Relaxed structures: Fm-3m Xe(110) on I-42d CdSnAs2(110)

2 cells of Xe(110) on 1 of CdSnAs2(110), with [1-12] along [1-11]; the film is strained by +0.0% and −2.1% in the plane and +1.8% along its normal. The learned potential PET-MAD placed the film on the substrate, for up to three pairs of terminations. DFT then relaxed up to 6 Å on each side of the interface, with the rest of the substrate held and the rest of the film rigid, and the same atoms of each slab alone.

The interface (As22Cd11Sn11Xe18), relaxed in r2SCAN+rVV10:
62
Lattice="7.3937 0 0 -2.3263 7.0182 0 0 0 56" pbc="T T F"
As 2.459 6.305 6.761
As -0.15 2.714 7.03
Sn 6.97 0.182 7.621
Cd 2.219 3.846 7.617
Cd 1.462 6.981 9.15
Sn 6.2 3.55 9.28
As -1.072 6.177 9.312
As 3.746 2.615 9.352
As 0.027 2.658 11.45
Cd 7.38 0.013 11.498
Sn 2.511 3.5 11.479
As 2.559 6.132 11.451
Sn 3.697 0 13.629
As 3.737 2.616 13.61
Cd -1.163 3.509 13.629
As -1.1 6.157 13.649
Sn 0 0 15.793
As 0.04 2.616 15.813
Cd 2.534 3.509 15.793
As 2.597 6.157 15.774
As -1.123 6.125 17.938
Cd 3.697 0 17.957
As 3.76 2.648 17.977
Sn -1.163 3.509 17.957
Cd 0 0 20.121
As 0.063 2.648 20.102
Sn 2.534 3.509 20.121
As 2.574 6.125 20.141
Sn 3.697 0 22.286
As 3.737 2.616 22.266
Cd -1.163 3.509 22.286
As -1.1 6.157 22.305
Sn 0.004 0.011 24.431
Cd 2.507 3.518 24.419
As 0.009 2.635 24.481
As 2.585 6.178 24.457
As 3.743 2.557 26.598
Sn 6.187 3.514 26.634
As -1.103 6.133 26.557
Cd 1.444 6.901 26.789
Cd 6.994 0.18 28.316
Sn 2.242 3.847 28.261
As -0.067 2.784 28.871
As 2.413 6.189 29.175
Xe 3.917 2.423 31.325
Xe -1.088 6.06 31.324
Xe 0.166 2.497 33.496
Xe 2.679 5.946 33.509
Xe -1.009 5.98 35.748
Xe 3.869 2.452 35.75
Xe 0.165 2.459 37.944
Xe 2.699 5.968 37.944
Xe 3.862 2.459 40.147
Xe -0.998 5.968 40.147
Xe 0.165 2.459 42.349
Xe 2.699 5.968 42.349
Xe 3.858 2.453 44.625
Xe -1.002 5.963 44.625
Xe 0.154 2.445 46.844
Xe 2.688 5.954 46.844
Xe 3.859 2.447 49.144
Xe -1 5.956 49.144

The strained slab of Fm-3m Xe(110) alone (Xe18), relaxed in r2SCAN+rVV10:
18
Lattice="7.3937 0 0 -2.3263 7.0182 0 0 0 32" pbc="T T F"
Xe 3.86 2.457 7
Xe -0.997 5.966 7.018
Xe 0.161 2.454 9.304
Xe 2.696 5.966 9.302
Xe 3.862 2.456 11.53
Xe -0.997 5.964 11.535
Xe 0.17 2.457 13.8
Xe 2.704 5.966 13.8
Xe 3.867 2.457 16.003
Xe -0.993 5.966 16.003
Xe 0.17 2.457 18.206
Xe 2.704 5.966 18.206
Xe 3.863 2.451 20.483
Xe -0.997 5.96 20.483
Xe 0.159 2.442 22.701
Xe 2.693 5.951 22.701
Xe 3.865 2.445 25
Xe -0.995 5.954 25
